Relaxed structures: I41/a ZrGeO4(001) on R-3c Ga2O3(10-11)

2 cells of ZrGeO4(001) on 2 of Ga2O3(10-11), with [100] along [1-210]; the film is strained by +2.4% and −3.5% in the plane and +0.8% along its normal. The learned potential PET-MAD placed the film on the substrate, for up to three pairs of terminations. DFT then relaxed up to 6 Å on each side of the interface, with the rest of the substrate held and the rest of the film rigid, and the same atoms of each slab alone.

The interface (36 Ga, 14 Ge, 110 O and 14 Zr atoms), relaxed in r2SCAN+rVV10:
174
Lattice="4.9855 0 0 0 9.3991 0 0 0 50.4" pbc="T T F"
O 1.039 4.528 6.619
O 3.531 9.228 6.619
Ga 2.547 3.928 7.363
Ga 0.054 8.627 7.363
O 3.785 2.564 7.471
O 1.293 7.264 7.471
Ga 2.792 0.969 7.827
Ga 0.299 5.668 7.827
O 0.962 0.725 8.11
O 3.454 5.424 8.11
O 1.707 3.15 8.926
O 4.2 7.849 8.926
Ga 0.027 2.318 9.025
Ga 2.52 7.018 9.025
O 3.581 0.952 9.59
O 1.088 5.652 9.59
Ga 2.489 4.293 10.173
Ga 4.981 8.993 10.173
O 4.247 3.575 10.365
O 1.755 8.275 10.365
O 0.776 1.322 10.832
O 3.269 6.022 10.832
Ga 2.5 0.604 11.188
Ga 0.008 5.304 11.188
O 1.485 3.942 11.708
O 3.978 8.642 11.708
Ga 0 2.582 12.082
Ga 2.493 7.282 12.082
O 3.249 1.837 12.457
O 0.756 6.537 12.457
O 4.229 4.328 12.896
O 1.736 9.028 12.896
Ga 2.493 3.583 13.272
Ga 0 8.283 13.272
O 0.98 2.238 13.704
O 3.473 6.938 13.704
Ga 2.493 0.894 14.137
Ga 0 5.593 14.137
O 4.229 0.149 14.513
O 1.736 4.848 14.513
O 3.249 2.64 14.952
O 0.756 7.339 14.952
Ga 0 1.895 15.327
Ga 2.493 6.594 15.327
O 1.513 0.55 15.76
O 4.005 5.249 15.76
Ga 2.493 3.905 16.192
Ga 0 8.604 16.192
O 0.756 3.159 16.568
O 3.249 7.859 16.568
O 4.229 0.951 17.007
O 1.736 5.65 17.007
Ga 2.493 0.206 17.382
Ga 0 4.905 17.382
O 3.473 3.561 17.815
O 0.98 8.26 17.815
Ga 0 2.216 18.247
Ga 2.493 6.915 18.247
O 1.736 1.471 18.623
O 4.229 6.17 18.623
O 0.756 3.962 19.062
O 3.249 8.661 19.062
Ga 4.975 7.901 19.416
Ga 2.505 3.242 19.468
O 3.978 1.879 19.839
O 1.527 6.557 19.868
Ga 2.455 0.529 20.265
Ga 0.025 5.206 20.33
O 0.749 9.15 20.647
O 3.292 4.471 20.733
O 1.662 2.282 21.106
O 4.269 6.913 21.134
Ga 4.933 1.483 21.432
Ga 2.528 6.23 21.47
O 3.468 0.098 21.809
O 1.111 4.951 21.976
Ga 0.059 8.193 22.352
Ga 2.402 3.441 22.487
O 3.976 2.523 22.718
O 1.793 7.464 22.767
O 0.772 0.512 23.136
O 3.502 5.14 23.398
Ga 2.545 9.181 23.417
Ga 0.314 4.843 23.707
O 1.125 3.197 23.931
O 4.09 7.926 23.929
Ga 4.801 1.745 24.214
Ga 2.96 6.61 24.508
O 3.115 0.809 24.823
O 1.335 5.809 24.989
O 2.155 7.977 25.874
O 4.979 1.528 26.039
O 4.143 6.057 26.012
O 2.426 3.224 26.207
Ge 0.795 6.896 26.461
Zr 3.398 0.06 26.767
Ge 1.098 2.45 27.01
Zr 3.274 4.696 27.186
O 4.93 8.226 27.365
O 1.593 5.83 27.71
O 1.859 1.091 27.83
O 0.043 3.63 27.794
O 4.3 1.083 28.673
O 2.503 8.314 28.67
O 2.462 3.559 28.842
O 4.143 5.776 28.817
Zr 0.922 9.385 29.51
Ge 3.4 2.271 29.632
Zr 0.832 4.735 29.597
Ge 3.321 7.101 29.617
O 4.7 7.886 30.391
O 2.059 1.483 30.471
O 4.692 3.158 30.457
O 2.017 6.25 30.464
O 4.683 0.813 31.378
O 2.03 3.889 31.378
O 4.683 5.512 31.378
O 2.03 8.589 31.378
Ge 3.357 0 32.226
Ge 3.357 4.7 32.226
Zr 0.865 2.349 32.266
Zr 0.865 7.049 32.266
O 2.501 1.253 33.125
O 4.21 3.444 33.124
O 2.501 5.953 33.125
O 4.21 8.143 33.124
O 0.008 1.254 34.034
O 1.716 3.443 34.035
O 0.008 5.954 34.034
O 1.716 8.143 34.035
Ge 0.864 0.001 34.932
Zr 3.356 2.352 34.893
Ge 0.864 4.7 34.932
Zr 3.356 7.051 34.893
O 2.192 0.811 35.778
O 4.524 3.889 35.779
O 2.192 5.511 35.778
O 4.524 8.589 35.779
O 4.523 1.539 36.694
O 2.191 3.163 36.694
O 4.523 6.239 36.694
O 2.191 7.862 36.694
Ge 0.864 2.35 37.542
Ge 0.864 7.05 37.542
Zr 3.357 0 37.582
Zr 3.357 4.699 37.582
O 1.718 1.094 38.44
O 0.008 3.603 38.441
O 1.718 5.794 38.44
O 0.008 8.302 38.441
O 4.205 1.087 39.373
O 2.506 3.613 39.373
O 4.205 5.786 39.373
O 2.506 8.312 39.373
Zr 0.862 0 40.202
Zr 0.862 4.699 40.202
Ge 3.356 2.35 40.274
Ge 3.356 7.05 40.274
O 2.005 1.519 41.056
O 4.71 3.178 41.058
O 2.005 6.218 41.056
O 4.71 7.878 41.058
O 4.607 0.875 42.093
O 2.109 3.822 42.094
O 4.607 5.575 42.093
O 2.109 8.522 42.094
Zr 0.865 2.348 42.822
Zr 0.865 7.048 42.822
Ge 3.358 4.699 43.034
Ge 3.358 9.398 43.034
O 2.279 1.194 43.782
O 4.439 3.506 43.783
O 2.279 5.893 43.782
O 4.439 8.205 43.783

The strained slab of I41/a ZrGeO4(001) alone (14 Ge, 56 O and 14 Zr atoms), relaxed in r2SCAN+rVV10:
84
Lattice="4.9855 0 0 0 9.3991 0 0 0 32" pbc="T T F"
O 4.595 1.339 7.133
O 2.134 3.347 7.133
O 4.595 6.038 7.132
O 2.134 8.046 7.132
Ge 0.872 2.343 7.861
Ge 0.872 7.042 7.861
Zr 3.365 4.693 8.102
Zr 3.365 9.392 8.102
O 1.764 1.129 8.821
O 4.966 3.556 8.821
O 1.764 5.829 8.821
O 4.966 8.255 8.821
O 4.217 1.068 9.844
O 2.512 3.618 9.844
O 4.218 5.768 9.844
O 2.512 8.317 9.844
Zr 0.872 4.693 10.642
Zr 0.872 9.392 10.642
Ge 3.365 2.343 10.711
Ge 3.365 7.043 10.711
O 2.032 1.521 11.534
O 4.698 3.165 11.534
O 2.032 6.221 11.534
O 4.698 7.864 11.534
O 4.691 0.806 12.462
O 2.038 3.882 12.462
O 4.691 5.505 12.462
O 2.038 8.582 12.462
Zr 0.873 2.342 13.35
Ge 3.365 4.693 13.31
Zr 0.873 7.042 13.35
Ge 3.365 9.392 13.31
O 2.509 1.246 14.209
O 4.218 3.437 14.207
O 2.509 5.946 14.209
O 4.218 8.136 14.207
O 0.016 1.247 15.118
O 1.724 3.436 15.118
O 0.016 5.947 15.118
O 1.724 8.136 15.118
Zr 3.364 2.344 15.976
Ge 0.872 4.693 16.016
Zr 3.364 7.044 15.976
Ge 0.872 9.393 16.016
O 2.2 0.804 16.862
O 4.532 3.882 16.863
O 2.2 5.504 16.862
O 4.532 8.582 16.863
O 4.531 1.532 17.778
O 2.198 3.155 17.778
O 4.531 6.232 17.778
O 2.198 7.855 17.778
Ge 0.872 2.343 18.626
Ge 0.872 7.043 18.626
Zr 3.365 4.692 18.666
Zr 3.365 9.392 18.666
O 1.726 1.087 19.523
O 0.016 3.596 19.525
O 1.726 5.787 19.523
O 0.016 8.295 19.525
O 4.213 1.079 20.457
O 2.514 3.606 20.456
O 4.213 5.779 20.457
O 2.514 8.305 20.456
Zr 0.869 4.692 21.285
Zr 0.869 9.392 21.285
Ge 3.364 2.343 21.357
Ge 3.364 7.043 21.357
O 2.013 1.512 22.14
O 4.717 3.171 22.142
O 2.013 6.211 22.14
O 4.717 7.87 22.142
O 4.614 0.868 23.177
O 2.117 3.815 23.178
O 4.614 5.568 23.177
O 2.117 8.515 23.178
Zr 0.873 2.341 23.906
Zr 0.873 7.041 23.906
Ge 3.366 4.691 24.117
Ge 3.366 9.391 24.117
O 2.287 1.187 24.866
O 4.446 3.499 24.867
O 2.287 5.886 24.866
O 4.446 8.198 24.867
